Relaxed structures from a DFT study of the gas-phase protolysis MoH2Cp2 + HCOOH → MoH(HCOO)Cp2 + H2

They can include metastable forms and fragments. Learned potentials proposed many of the starting structures.

A free molecule (11 C, 12 H, 1 Mo and 2 O atoms, singlet), relaxed in ωB97X-D3(BJ):
26
pbc="F F F"
Mo 0.295 0.039 -0.051
C -0.059 0.494 2.1
H -0.271 -0.269 2.843
C 1.242 0.975 1.744
H 2.196 0.65 2.155
C 1.047 2.042 0.807
H 1.829 2.637 0.341
C -0.346 2.205 0.612
H -0.8 2.887 -0.103
C -1.048 1.247 1.377
H -2.127 1.118 1.403
C -0.918 -1.902 -0.298
H -2.002 -1.921 -0.211
C 0.047 -2.02 0.761
H -0.186 -2.225 1.802
C 1.362 -1.907 0.205
H 2.307 -2.006 0.734
C 1.201 -1.736 -1.209
H 2.001 -1.628 -1.937
C -0.186 -1.755 -1.497
H -0.621 -1.57 -2.477
H 1.695 0.5 -0.805
O -2.625 0.623 -1.378
C -1.702 1.029 -2.064
H -1.902 1.541 -3.037
O -0.429 0.952 -1.818

The reactants' complex (11 C, 14 H, 1 Mo and 2 O atoms, singlet), relaxed in ωB97X-D3(BJ):
28
pbc="F F F"
Mo 0.56 -0.209 0.416
C 0.512 -1.838 -1.229
H 0.887 -1.68 -2.238
C 1.269 -2.342 -0.137
H 2.315 -2.636 -0.174
C 0.429 -2.388 1.012
H 0.71 -2.764 1.994
C -0.862 -1.913 0.608
H -1.747 -1.861 1.239
C -0.813 -1.563 -0.781
H -1.644 -1.198 -1.383
C 1.388 1.556 1.665
H 2.449 1.72 1.844
C 0.522 0.756 2.464
H 0.795 0.239 3.381
C -0.78 0.823 1.866
H -1.683 0.357 2.254
C -0.712 1.65 0.697
H -1.543 1.915 0.046
C 0.637 2.1 0.589
H 1.03 2.745 -0.194
H 2.22 -0.319 0.546
H 1.219 0.421 -0.992
O -2.624 1.036 -2.092
C -1.793 1.385 -2.893
H -2.041 1.845 -3.872
O -0.474 1.287 -2.754
H -0.228 0.877 -1.882
